Relaxed point defects in InAl4N5 (Cmc21)

Each is one defect in a periodic cell, named by the atoms that it adds and removes. Nearby atoms may have rearranged, and its site needn't be the most stable one. Unless it was free, the lattice is the bulk crystal's, which may come from another functional.

N in place of one Al atom (Al31In8N41, charge -4), loosely relaxed in r2SCAN:
80
Lattice="-8.021 -2.7528 5.1072 8.021 2.7528 5.1072 -8.021 8.2585 0" pbc="T T T"
N -3.211 1.91 1.912
N -4.835 4.609 1.945
N -1.835 4.652 1.925
N -6.275 7.387 1.92
N -3.244 7.406 1.892
N -9.932 7.472 1.868
N -0.006 1.624 2.184
N -8.069 4.402 2.167
In 0.001 3.746 2.523
Al -4.771 6.447 2.524
Al -1.745 6.439 2.536
Al -1.735 0.918 2.556
Al 1.724 0.903 2.599
Al -4.786 0.962 2.571
Al -6.372 3.692 2.61
Al -3.293 3.676 2.588
In -8.199 6.529 2.666
Al -11.421 6.424 2.79
N -10.24 5.987 4.19
N -14.142 6.137 4.3
N -12.64 6.172 4.342
N -1.834 0.872 4.449
N -4.862 1.19 4.378
N 1.765 6.347 4.439
N -4.755 6.415 4.446
N -1.809 6.368 4.431
N 1.822 0.882 4.495
N -9.943 3.448 4.473
N -6.33 3.727 4.487
N -3.223 3.686 4.498
N 3.221 3.714 4.491
N -3.173 9.155 4.466
N -8.03 1.126 4.735
N -0.015 3.892 4.7
N -0.025 9.39 4.695
N -7.836 6.777 4.801
Al 3.297 1.887 5.038
In -8.255 4.643 5.038
Al -11.424 4.758 5
In -7.788 -1.004 5.101
Al -9.756 1.791 5.147
Al -3.328 1.831 5.093
In -0.004 1.758 5.076
Al -6.334 1.93 5.112
Al -14.333 4.509 5.147
Al -4.796 4.623 5.104
Al -1.717 4.629 5.126
Al 1.688 4.614 5.124
Al 4.783 4.581 5.113
In -0.024 7.296 5.114
Al 3.253 7.275 5.119
Al -9.617 7.377 5.128
Al -6.193 7.405 5.141
Al -3.243 7.372 5.117
Al -1.708 10.136 5.137
N 3.184 1.962 6.944
N -6.229 1.943 7.01
N -3.209 1.882 7.032
N -4.831 4.625 7.029
N -1.827 4.672 7.005
N 1.759 4.711 6.992
N -9.837 7.443 7.002
N -6.162 7.407 6.996
N -3.249 7.353 7
N -8.064 4.408 7.238
N -4.843 -0.853 7.311
N 0.013 1.627 7.25
Al -4.77 0.918 7.646
Al 1.773 0.916 7.594
Al -11.337 6.468 7.627
In -7.996 6.541 7.617
Al -1.697 0.924 7.689
Al -6.36 3.688 7.657
Al -3.286 3.679 7.655
In -0.018 3.754 7.668
Al -4.754 6.439 7.709
Al -1.769 6.454 7.739
N -1.736 0.892 9.571
N -3.23 3.593 9.581
N -4.879 6.236 9.599

N in place of one Al atom (Al31In8N41, charge -6), loosely relaxed in r2SCAN:
80
Lattice="-8.021 -2.7528 5.1072 8.021 2.7528 5.1072 -8.021 8.2585 0" pbc="T T T"
N -3.258 1.886 1.799
N -9.864 7.456 1.806
N 0.074 1.57 1.945
N -7.978 4.089 1.941
N -4.798 4.577 1.932
N -1.778 4.584 1.895
N -3.226 7.317 1.903
N -6.219 7.356 1.869
Al -1.679 0.973 2.387
Al 1.688 0.846 2.525
Al -11.245 6.404 2.543
Al -4.778 6.381 2.533
Al -1.684 6.362 2.517
Al -4.687 0.905 2.558
Al -6.314 3.596 2.561
Al -3.236 3.608 2.613
In -8.115 6.408 2.742
In -0.072 3.523 2.787
N -1.714 1.668 4.022
N -11.411 6.214 4.338
N 1.856 0.82 4.41
N -9.854 3.552 4.439
N 3.182 3.632 4.444
N 1.88 6.347 4.39
N -1.807 6.354 4.382
N -6.18 -1.888 4.479
N -4.78 0.868 4.48
N -8.012 1.162 4.535
N -12.839 3.578 4.507
N -6.219 3.586 4.452
N -3.277 3.707 4.506
N -4.731 6.379 4.456
N -3.226 9.122 4.481
N 0.001 9.404 4.57
N 0.012 4.032 4.838
In -7.995 -0.932 4.935
Al 4.716 4.608 5.038
In -8.063 4.679 4.973
In 0.027 7.272 4.99
Al -1.69 10.134 5.046
Al -4.628 -0.945 5.1
Al -9.673 1.825 5.109
Al -6.334 1.827 5.098
Al 3.239 1.846 5.095
Al -14.357 4.603 5.096
Al -11.295 4.578 5.072
Al -4.775 4.583 5.103
Al -1.736 4.594 5.112
Al 1.709 4.625 5.129
Al -3.206 7.322 5.085
Al 3.282 7.321 5.126
In -0.27 0.745 5.151
Al -3.121 1.626 5.217
N -7.799 6.798 5.17
Al -6.092 7.379 5.219
N -2.122 0.03 5.977
N -4.835 -0.912 7.028
N -6.311 1.834 6.996
N 3.24 1.89 6.999
N -1.89 4.633 6.996
N 1.9 4.616 7.003
N -4.871 4.658 7.023
N -3.125 7.332 6.98
N -3.36 1.982 7.148
N -5.998 7.493 7.1
N -8.035 4.353 7.204
N -9.994 7.435 7.228
N 0.03 1.552 7.31
In 0.005 3.693 7.369
In -8.013 6.571 7.406
Al -4.816 0.907 7.641
Al -1.789 0.97 7.638
Al -6.36 3.614 7.623
Al 1.774 0.937 7.724
Al -3.342 3.726 7.677
Al -11.373 6.359 7.671
Al -4.67 6.434 7.714
Al -1.641 6.369 7.651
N -1.837 0.903 9.544
N -3.204 3.669 9.587

N in place of one Al atom (Al31In8N41, charge +3, atomic moments summing to 0.7 μB), loosely relaxed in r2SCAN:
80
Lattice="-8.021 -2.7528 5.1072 8.021 2.7528 5.1072 -8.021 8.2585 0" pbc="T T T"
N -4.794 4.612 1.928
N -1.817 4.659 1.891
N -9.863 7.38 1.88
N -6.221 7.404 1.903
N -3.203 7.376 1.899
N -3.159 1.829 1.965
N -0.006 1.606 2.206
N -8.026 4.411 2.197
Al -1.674 0.829 2.548
Al -4.749 0.919 2.537
In -0.001 3.768 2.51
Al -11.336 6.398 2.475
Al -4.76 6.405 2.539
In -8.054 6.521 2.487
Al 1.717 0.901 2.553
Al -6.307 3.675 2.576
Al -3.25 3.654 2.554
Al -1.703 6.398 2.565
N -6.232 -1.898 4.45
N 1.848 0.863 4.427
N -9.853 3.61 4.433
N -11.517 6.26 4.371
N -1.815 6.344 4.439
N 1.8 6.366 4.447
N -3.172 9.161 4.382
N -4.794 0.898 4.467
N -12.861 3.617 4.464
N -6.231 3.64 4.462
N -3.181 3.578 4.483
N 3.218 3.658 4.481
N -4.833 6.388 4.462
N -1.709 0.546 4.629
N -8.018 1.136 4.721
N 0.004 3.917 4.684
N -0.011 9.387 4.692
N -8.285 6.912 4.799
In -8.038 -0.98 5.108
Al -4.813 -0.87 5.111
Al -9.735 1.846 5.122
Al -6.319 1.869 5.124
In 0.145 1.878 5.094
Al 3.308 1.869 5.072
Al -11.325 4.519 5.104
In -8.07 4.485 5.098
Al -14.342 4.601 5.114
Al -4.745 4.577 5.114
Al -1.706 4.599 5.126
Al 1.717 4.63 5.127
Al 4.768 4.584 5.11
Al -3.253 7.34 5.066
In -0.006 7.251 5.104
Al 3.263 7.325 5.11
Al -1.699 10.106 5.096
Al -3.31 1.814 5.173
Al -6.217 7.436 5.157
N -9.27 7.703 5.322
N -9.659 7.528 6.64
N -4.789 -0.863 7.016
N -6.2 1.907 7
N -3.211 1.874 7.044
N 3.196 1.875 6.985
N -4.807 4.617 7.025
N -1.809 4.663 7.005
N 1.825 4.677 7.01
N -6.211 7.42 7
N -3.226 7.365 6.98
N 0.018 1.656 7.22
N -8.026 4.384 7.234
Al -11.335 6.391 7.581
Al -4.745 6.405 7.649
Al -4.758 0.939 7.68
Al 1.705 0.924 7.673
Al -1.677 1.025 7.654
Al -6.309 3.656 7.673
Al -3.268 3.69 7.67
In 0.011 3.79 7.661
Al -1.721 6.416 7.658
In -7.958 6.457 7.67
N -1.804 0.83 9.507
N -3.209 3.628 9.591

N in place of one Al atom (Al31In8N41, charge +1, atomic moments summing to 0.7 μB), loosely relaxed in r2SCAN:
80
Lattice="-8.021 -2.7528 5.1072 8.021 2.7528 5.1072 -8.021 8.2585 0" pbc="T T T"
N -4.798 4.612 1.934
N -1.816 4.656 1.896
N -9.857 7.383 1.867
N -6.234 7.4 1.906
N -3.211 7.371 1.894
N -3.16 1.832 1.96
N -0.012 1.603 2.203
N -8.026 4.409 2.18
Al -4.745 0.915 2.544
In 0.001 3.753 2.52
Al -4.762 6.421 2.538
Al -1.683 0.816 2.593
Al 1.726 0.905 2.553
Al -6.316 3.676 2.58
Al -3.253 3.652 2.555
Al -11.313 6.405 2.556
Al -1.712 6.407 2.556
In -8.07 6.527 2.554
N 1.861 0.879 4.428
N -9.857 3.605 4.433
N -11.4 6.306 4.405
N -1.824 6.341 4.435
N 1.798 6.361 4.449
N -3.165 9.163 4.361
N -6.252 -1.891 4.465
N -4.808 0.894 4.468
N -12.859 3.612 4.472
N -6.249 3.648 4.469
N -3.185 3.572 4.484
N 3.222 3.66 4.475
N -4.855 6.397 4.469
N -1.685 0.602 4.62
N -8.024 1.139 4.723
N 0.006 3.9 4.695
N -0.006 9.39 4.677
N -8.21 6.892 4.819
In -8.043 -0.984 5.109
Al -4.757 -0.923 5.075
Al -3.276 1.768 5.149
In 0.093 1.815 5.095
Al -9.732 1.858 5.122
Al -6.322 1.87 5.125
Al 3.317 1.86 5.071
Al -14.344 4.606 5.115
Al -11.322 4.589 5.073
In -8.097 4.564 5.088
Al -4.753 4.582 5.111
Al -1.703 4.594 5.123
Al 1.713 4.619 5.124
Al 4.774 4.579 5.104
In -0.014 7.27 5.096
Al 3.261 7.332 5.109
Al -3.267 7.355 5.061
Al -1.697 10.102 5.095
Al -6.286 7.448 5.161
N -9.431 7.565 5.252
N -9.703 7.493 6.705
N -4.798 -0.865 7.003
N -6.2 1.911 7.005
N -3.201 1.867 7.036
N 3.214 1.88 6.991
N -4.805 4.62 7.028
N -1.808 4.66 7.003
N 1.828 4.679 7.01
N -6.189 7.433 7.015
N -3.214 7.371 6.978
N 0.035 1.661 7.244
N -8.029 4.393 7.241
Al -11.271 6.432 7.509
Al -1.658 0.975 7.627
In -7.976 6.498 7.642
Al -4.75 0.927 7.663
Al 1.724 0.929 7.69
Al -6.317 3.664 7.672
Al -3.265 3.678 7.664
In 0.013 3.776 7.661
Al -4.739 6.423 7.656
Al -1.719 6.418 7.659
N -1.808 0.828 9.499
N -3.208 3.629 9.591

N in place of one Al atom (Al31In8N41, charge -1, atomic moments summing to 0.7 μB), loosely relaxed in r2SCAN:
80
Lattice="-8.021 -2.7528 5.1072 8.021 2.7528 5.1072 -8.021 8.2585 0" pbc="T T T"
N -3.181 1.896 1.904
N -4.811 4.625 1.922
N -1.805 4.667 1.897
N -9.832 7.419 1.901
N -6.215 7.408 1.901
N -3.207 7.377 1.932
N 0.018 1.604 2.107
N -8.04 4.394 2.139
Al -1.703 0.922 2.547
Al -4.755 0.952 2.55
In 0.022 3.729 2.511
In -8.031 6.506 2.544
Al 1.704 0.902 2.624
Al -6.33 3.672 2.574
Al -3.262 3.676 2.561
Al -4.756 6.427 2.557
Al -1.704 6.413 2.573
N -5.905 -1.995 4.328
N -11.388 6.366 4.324
N -1.834 0.875 4.433
N -4.827 1.094 4.374
N 1.793 6.374 4.441
N 1.729 0.818 4.513
N -9.868 3.617 4.452
N -6.257 3.674 4.454
N -3.201 3.685 4.477
N 3.234 3.748 4.501
N -4.834 6.408 4.471
N -1.81 6.364 4.452
N -3.147 9.13 4.511
N -8.008 1.15 4.709
N 0.002 3.884 4.695
N -8.121 6.653 4.709
N 0.032 9.442 4.691
Al 3.258 1.878 4.892
In -7.852 -0.982 5.049
N -12.674 6.269 5.029
Al -3.326 1.843 5.075
In -0.04 1.771 5.125
Al -9.722 1.855 5.122
Al -6.28 1.882 5.101
Al -14.279 4.547 5.136
In -8.065 4.534 5.101
Al -11.362 4.558 5.133
Al -4.761 4.598 5.095
Al -1.698 4.615 5.12
Al 1.705 4.628 5.119
Al 4.792 4.612 5.112
Al -6.37 7.339 5.123
Al -3.274 7.343 5.095
In -0.005 7.3 5.076
Al 3.273 7.301 5.103
Al -9.849 7.398 5.109
Al -1.678 10.135 5.129
N 3.212 1.926 6.886
N -6.21 1.933 6.998
N -3.196 1.884 7.022
N -4.81 4.615 7.016
N -1.807 4.669 7.005
N 1.791 4.694 6.982
N -9.881 7.422 6.985
N -6.214 7.384 6.992
N -3.232 7.367 7.009
N 0.034 1.607 7.329
N -8.033 4.399 7.269
N -4.831 -0.855 7.509
Al 1.793 0.922 7.547
Al -3.327 9.21 7.5
Al -3.262 3.673 7.647
Al -4.76 6.401 7.647
In -8.053 6.527 7.623
Al -4.754 0.945 7.671
Al -1.714 0.911 7.689
Al -6.326 3.668 7.668
In 0.016 3.766 7.65
Al -11.325 6.44 7.689
Al -1.72 6.422 7.673
N -1.744 0.877 9.573
N -3.193 3.649 9.571
N -4.811 6.313 9.563

N in place of one Al atom (Al31In8N41, charge -3, atomic moments summing to 0.7 μB), loosely relaxed in r2SCAN:
80
Lattice="-8.021 -2.7528 5.1072 8.021 2.7528 5.1072 -8.021 8.2585 0" pbc="T T T"
N -3.202 1.906 1.908
N -4.828 4.619 1.939
N -1.827 4.659 1.918
N -6.253 7.401 1.916
N -3.24 7.4 1.907
N -9.899 7.464 1.86
N 0.003 1.626 2.181
N -8.064 4.405 2.176
In 0.007 3.759 2.529
Al -4.765 6.445 2.54
Al -1.734 6.437 2.547
Al -1.729 0.914 2.565
Al 1.736 0.912 2.605
Al -4.773 0.961 2.571
Al -6.356 3.688 2.604
Al -3.283 3.677 2.58
In -8.151 6.538 2.624
Al -11.381 6.424 2.71
N -6.256 -2.049 4.299
N -10.46 6.1 4.264
N -4.838 1.135 4.384
N -12.853 6.052 4.356
N -1.81 6.372 4.439
N 1.784 6.358 4.442
N -1.813 0.882 4.452
N 1.816 0.871 4.503
N -9.9 3.5 4.478
N -6.299 3.696 4.48
N -3.212 3.681 4.492
N 3.223 3.706 4.493
N -4.767 6.409 4.459
N -3.173 9.151 4.473
N -8.019 1.125 4.728
N -0.007 3.909 4.7
N -0.01 9.383 4.704
N -7.874 6.727 4.763
Al 3.298 1.881 5.042
In -7.903 -0.982 5.126
Al -9.741 1.817 5.142
Al -3.316 1.828 5.09
In -0.005 1.783 5.069
Al -6.305 1.901 5.11
In -8.181 4.61 5.057
Al -4.781 4.609 5.101
Al -1.713 4.63 5.126
Al 1.7 4.622 5.123
Al 4.777 4.589 5.11
Al -11.392 4.72 5.052
In -0.016 7.284 5.116
Al 3.265 7.293 5.116
Al -9.627 7.39 5.137
Al -6.227 7.385 5.137
Al -3.25 7.369 5.116
Al -1.702 10.128 5.125
Al -14.328 4.526 5.154
N -6.218 1.935 7.008
N -3.207 1.885 7.03
N 3.201 1.942 6.966
N -4.823 4.619 7.023
N -1.823 4.679 7.007
N 1.775 4.708 6.991
N -9.82 7.444 7.013
N -6.178 7.41 6.999
N -3.251 7.363 7.012
N -0.001 1.647 7.237
N -8.05 4.399 7.249
N -4.827 -0.861 7.294
Al -4.76 0.911 7.644
Al 1.736 0.931 7.564
Al -11.32 6.469 7.635
In -8.004 6.526 7.634
Al -1.699 0.929 7.678
Al -6.345 3.678 7.661
Al -3.277 3.677 7.653
In -0.008 3.765 7.66
Al -4.758 6.421 7.681
Al -1.759 6.446 7.729
N -1.753 0.885 9.562
N -3.216 3.613 9.581
N -4.851 6.269 9.582

N in place of one Al atom (Al31In8N41, charge -5, atomic moments summing to 0.6 μB), loosely relaxed in r2SCAN:
80
Lattice="-8.021 -2.7528 5.1072 8.021 2.7528 5.1072 -8.021 8.2585 0" pbc="T T T"
N -3.277 1.862 1.792
N -9.857 7.421 1.84
N 0.077 1.537 1.931
N -4.789 4.577 1.947
N -1.779 4.58 1.918
N -3.209 7.319 1.913
N -6.19 7.351 1.865
N -8.007 4.363 2.147
Al -1.687 0.971 2.374
Al 1.709 0.86 2.5
Al -11.283 6.403 2.544
Al -4.743 6.373 2.536
Al -4.725 0.915 2.551
Al -6.312 3.637 2.601
Al -3.222 3.578 2.635
Al -1.684 6.349 2.558
In -8.07 6.528 2.664
In -0.088 3.485 2.819
N -1.697 1.732 3.984
N -11.392 6.203 4.333
N -6.157 -1.896 4.444
N 1.848 0.803 4.389
N 3.177 3.633 4.449
N -1.788 6.359 4.428
N 1.856 6.356 4.439
N -4.767 0.882 4.472
N -12.841 3.583 4.491
N -9.844 3.559 4.46
N -6.215 3.582 4.478
N -3.279 3.692 4.541
N -4.71 6.364 4.451
N -3.219 9.127 4.468
N -8.011 1.152 4.556
N -0.001 9.426 4.591
N -7.779 6.645 4.793
In -7.981 -0.951 4.929
N 0.014 4.022 4.877
Al 4.716 4.603 5.031
Al -4.584 -0.927 5.09
In -0.268 0.8 5.117
Al -9.677 1.813 5.128
Al -6.327 1.811 5.114
Al 3.228 1.842 5.078
Al -14.341 4.61 5.087
Al -11.294 4.577 5.078
In -8.05 4.562 5.078
Al -4.771 4.577 5.125
Al -1.733 4.593 5.131
Al 1.708 4.624 5.143
Al -6.129 7.334 5.122
Al -3.211 7.326 5.093
In 0.023 7.305 5.063
Al 3.283 7.324 5.139
Al -1.695 10.132 5.06
Al -3.11 1.678 5.194
N -2.099 0.025 5.896
N -4.812 -0.906 7.019
N -6.307 1.833 7.016
N 3.214 1.883 6.984
N -4.867 4.641 7.041
N -1.863 4.673 7.015
N 1.855 4.666 7.021
N -3.174 7.34 6.989
N -6.102 7.438 7.005
N -3.334 1.981 7.147
N -9.97 7.434 7.134
N 0.019 1.53 7.285
N -8.032 4.346 7.26
In -0.001 3.667 7.391
In -8.044 6.541 7.436
Al -4.806 0.912 7.644
Al -1.786 0.954 7.626
Al 1.752 0.905 7.688
Al -6.352 3.604 7.667
Al -3.319 3.732 7.684
Al -11.348 6.368 7.656
Al -4.724 6.426 7.691
Al -1.681 6.397 7.686
N -1.84 0.885 9.538
N -3.208 3.67 9.592

N in place of one In atom (Al32In7N41, charge +2), loosely relaxed in r2SCAN:
80
Lattice="-8.021 -2.7528 5.1072 8.021 2.7528 5.1072 -8.021 8.2585 0" pbc="T T T"
N -0.007 1.375 1.507
N -3.222 1.878 1.934
N -4.812 4.631 1.922
N -1.871 4.675 1.897
N -9.862 7.357 1.918
N -6.237 7.368 1.908
N -3.224 7.401 1.947
In 0.021 3.83 2.238
N -8.03 4.36 2.163
Al -1.786 0.85 2.495
Al 1.768 0.856 2.5
Al -4.793 0.93 2.554
Al -6.316 3.655 2.562
Al -3.283 3.69 2.584
Al -11.354 6.406 2.584
In -8.04 6.435 2.611
Al -4.748 6.416 2.579
Al -1.716 6.411 2.583
N -1.772 0.871 4.37
N 1.774 0.887 4.378
N -9.901 3.662 4.443
N -6.165 3.654 4.438
N -4.808 0.915 4.479
N -3.202 3.642 4.497
N 3.352 3.647 4.51
N -12.88 3.691 4.484
N 0.04 3.89 4.489
N -11.364 6.441 4.516
N -4.829 6.436 4.498
N -1.833 6.356 4.459
N 1.847 6.354 4.456
N -3.207 9.186 4.495
N -6.799 -1.81 4.657
N -0.023 9.281 4.687
N -8.009 1.311 4.848
N -8.06 6.633 4.761
Al 3.256 1.842 5.124
Al -9.733 1.914 5.122
Al -6.288 1.919 5.128
Al -3.233 1.851 5.107
In -0.005 1.858 5.064
In -8.026 4.455 5.076
Al -11.333 4.625 5.134
Al -4.736 4.625 5.121
Al -1.664 4.592 5.088
Al 1.73 4.596 5.088
In 0.007 7.177 5.103
Al -3.272 7.345 5.122
Al -9.756 7.387 5.136
Al -6.351 7.386 5.133
Al 3.274 7.358 5.113
Al -4.817 -0.81 5.181
Al -14.43 4.462 5.177
Al 4.802 4.694 5.175
Al -1.655 9.966 5.185
N -8.028 -1.607 5.29
N -4.814 -0.863 7.05
N -6.103 1.928 7.012
N -4.792 4.648 7.044
N 1.785 4.647 6.983
N -1.76 4.65 6.983
N -3.232 7.385 7.037
N -6.245 7.458 7.048
N -3.127 1.856 7.081
N 3.139 1.853 7.091
N -9.83 7.46 7.053
N 0 1.722 7.179
N -8.015 4.326 7.255
Al -3.232 3.697 7.642
In -8.033 6.43 7.608
Al -4.687 0.941 7.692
Al -1.574 0.947 7.669
Al 1.568 0.941 7.668
Al -6.286 3.667 7.689
Al -11.279 6.441 7.677
Al -4.771 6.448 7.661
Al -1.722 6.405 7.67
In 0.006 3.769 7.844
N -3.183 3.666 9.569
N -1.23 0.939 9.763

N in place of one In atom (Al32In7N41, charge -2), loosely relaxed in r2SCAN:
80
Lattice="-8.021 -2.7528 5.1072 8.021 2.7528 5.1072 -8.021 8.2585 0" pbc="T T T"
N -3.225 1.882 1.916
N -4.836 4.618 1.929
N -1.865 4.68 1.892
N -9.871 7.404 1.91
N -6.221 7.39 1.933
N -3.237 7.384 1.944
N -8.045 4.366 2.188
In -0.005 3.665 2.257
N -0.003 1.586 2.382
Al -1.705 0.914 2.54
Al -4.767 0.938 2.551
Al 1.681 0.913 2.578
Al -6.341 3.637 2.587
Al -3.277 3.67 2.556
Al -11.333 6.438 2.556
Al -4.758 6.412 2.579
Al -1.72 6.399 2.582
In -8.075 6.496 2.556
N -6.229 -1.153 4.269
N -1.883 0.826 4.445
N 1.864 0.829 4.468
N -4.763 1.028 4.479
N -12.884 3.643 4.495
N -9.913 3.654 4.464
N -6.187 3.667 4.458
N -3.2 3.675 4.483
N 3.188 3.658 4.499
N -1.863 6.346 4.461
N -11.314 6.429 4.499
N -4.813 6.394 4.487
N 1.814 6.355 4.468
N -3.209 9.132 4.494
N -0.011 3.955 4.585
N -8.041 6.626 4.713
N -8.022 1.331 4.786
N -0.075 9.241 4.759
In -0.023 1.825 4.865
Al -9.742 1.878 5.122
Al -6.313 1.91 5.124
Al -3.238 1.895 5.122
Al 3.286 1.851 5.095
In -8.046 4.477 5.093
Al -11.352 4.625 5.133
Al -4.738 4.61 5.124
Al -1.674 4.596 5.123
Al 1.662 4.587 5.126
Al 4.815 4.575 5.091
In -0.038 7.161 5.12
Al 3.268 7.321 5.116
Al -9.732 7.373 5.132
Al -6.329 7.355 5.107
Al -3.286 7.355 5.123
Al -1.704 10.162 5.122
Al -4.661 -0.689 5.203
Al -14.452 4.396 5.224
N -6.173 1.928 7.005
N -3.213 1.887 7.038
N 3.196 1.873 7.009
N -4.82 4.634 7.049
N -1.798 4.646 7.019
N 1.768 4.64 7.024
N -9.838 7.395 7.004
N -6.22 7.407 6.979
N -4.804 -0.86 7.069
N -0.082 1.647 7.051
N -3.232 7.376 7.052
N -8.036 4.372 7.271
Al 1.567 0.968 7.503
Al -1.687 0.913 7.711
Al -4.743 0.957 7.705
Al -6.331 3.647 7.693
Al -3.261 3.678 7.666
Al -11.284 6.435 7.698
Al -4.78 6.434 7.665
Al -1.725 6.388 7.699
In -8.029 6.506 7.682
In -0.005 3.625 7.825
N -6.722 8.688 9.346
N -1.863 0.809 9.522
N -3.221 3.655 9.582

N in place of one In atom (Al32In7N41, charge -4), loosely relaxed in r2SCAN:
80
Lattice="-8.021 -2.7528 5.1072 8.021 2.7528 5.1072 -8.021 8.2585 0" pbc="T T T"
N -3.228 1.877 1.909
N -4.848 4.597 1.932
N -1.905 4.688 1.904
N -9.864 7.392 1.889
N -6.246 7.366 1.919
N -3.255 7.373 1.938
In -0.012 3.641 2.161
N -8.046 4.362 2.181
N -0.016 1.577 2.389
Al -1.71 0.902 2.544
Al 1.676 0.904 2.533
Al -4.776 0.92 2.568
Al -6.351 3.602 2.585
Al -3.287 3.657 2.574
Al -11.327 6.429 2.568
Al -4.783 6.401 2.564
Al -1.731 6.395 2.595
In -8.075 6.491 2.569
N -14.111 6.112 4.347
N -6.684 -0.694 4.398
N -1.843 0.824 4.442
N 1.873 0.807 4.43
N -9.968 3.69 4.443
N -6.147 3.66 4.448
N -4.698 1.049 4.46
N -12.889 3.612 4.501
N 3.182 3.642 4.487
N -3.174 3.674 4.5
N -0.004 3.939 4.544
N 1.796 6.344 4.476
N -11.281 6.446 4.477
N -4.806 6.389 4.481
N -1.839 6.352 4.481
N -3.211 9.133 4.474
N -8.046 6.596 4.729
N -0.049 9.32 4.704
N -8.064 1.612 4.861
In 0.007 1.816 4.891
Al -4.922 -0.794 5.035
Al 3.273 1.834 5.101
Al -9.816 1.943 5.132
Al -6.26 1.87 5.123
Al -3.206 1.87 5.125
In -8.047 4.388 5.075
Al -4.719 4.605 5.126
Al -1.639 4.583 5.147
Al 1.647 4.566 5.134
Al 4.795 4.573 5.085
Al -11.393 4.665 5.109
In -0.025 7.238 5.111
Al -6.336 7.349 5.116
Al 3.244 7.322 5.12
Al -9.761 7.365 5.127
Al -3.284 7.356 5.117
Al -1.7 10.171 5.101
Al -14.432 4.551 5.156
N -4.833 -0.878 7.009
N -6.158 1.921 7.006
N -3.206 1.87 7.038
N 3.215 1.87 7.007
N -1.749 4.598 7.048
N 1.741 4.603 7.034
N -9.861 7.37 7.002
N -6.22 7.389 6.976
N -3.233 7.359 7.038
N -0.049 1.519 7.054
N -4.809 4.624 7.053
N -8.038 4.348 7.269
In -8.031 6.497 7.625
Al -4.746 0.916 7.671
Al -1.692 0.881 7.696
Al 1.649 0.951 7.68
Al -6.325 3.628 7.697
Al -3.242 3.661 7.662
Al -11.326 6.431 7.659
Al -4.787 6.433 7.683
Al -1.72 6.359 7.688
In 0.08 3.415 8.057
N -1.89 0.815 9.507
N -3.241 3.654 9.583

N in place of one In atom (Al32In7N41, charge +3, atomic moments summing to 0.7 μB), loosely relaxed in r2SCAN:
80
Lattice="-8.021 -2.7528 5.1072 8.021 2.7528 5.1072 -8.021 8.2585 0" pbc="T T T"
N -0.006 1.438 1.505
N -3.224 1.876 1.938
N -4.805 4.632 1.923
N -1.84 4.645 1.897
N -9.857 7.367 1.914
N -6.238 7.375 1.902
N -3.219 7.39 1.942
N -8.028 4.358 2.163
In 0.017 3.845 2.417
Al -1.781 0.857 2.493
Al 1.772 0.861 2.496
Al -4.782 0.921 2.557
Al -6.314 3.663 2.558
Al -3.288 3.68 2.586
Al -11.35 6.408 2.579
In -8.038 6.442 2.601
Al -4.751 6.419 2.577
Al -1.719 6.412 2.583
N -1.775 0.869 4.369
N 1.779 0.886 4.375
N -9.877 3.647 4.446
N -6.196 3.632 4.442
N -4.804 0.899 4.484
N -3.213 3.638 4.496
N 3.347 3.643 4.51
N -12.874 3.687 4.48
N 1.843 6.348 4.454
N -11.352 6.429 4.512
N -4.833 6.425 4.496
N -1.835 6.351 4.454
N -3.204 9.183 4.495
N 0.035 3.89 4.578
N -6.798 -1.788 4.655
N -8.007 1.406 4.71
N -0.019 9.283 4.685
N -8.058 6.644 4.752
Al -3.226 1.846 5.111
In -0.003 1.821 5.06
Al 3.259 1.836 5.125
Al -9.792 1.922 5.135
Al -6.228 1.918 5.148
In -8.029 4.502 5.087
Al -11.329 4.618 5.132
Al -4.746 4.621 5.12
Al -1.691 4.599 5.102
Al 1.748 4.601 5.104
In 0.002 7.179 5.104
Al -3.275 7.343 5.12
Al -9.756 7.384 5.136
Al -6.347 7.386 5.129
Al 3.263 7.358 5.112
Al -4.798 -0.827 5.185
Al -14.427 4.462 5.173
Al 4.794 4.681 5.181
Al -1.651 9.964 5.185
N -8.025 -1.564 5.281
N -4.803 -0.87 7.05
N -6.135 1.893 7.019
N -4.802 4.637 7.04
N -1.788 4.661 6.988
N 1.806 4.657 6.991
N -3.232 7.384 7.037
N -6.247 7.454 7.046
N -3.135 1.854 7.082
N 3.138 1.852 7.092
N -9.826 7.455 7.053
N -0.003 1.712 7.18
N -8.017 4.316 7.255
Al -3.246 3.689 7.644
In -8.031 6.431 7.614
Al -4.684 0.923 7.697
Al -1.581 0.94 7.671
Al 1.574 0.935 7.666
Al -6.291 3.665 7.689
In 0.003 3.768 7.681
Al -11.273 6.433 7.678
Al -4.772 6.445 7.656
Al -1.724 6.415 7.666
N -3.187 3.652 9.572
N -1.229 0.958 9.764
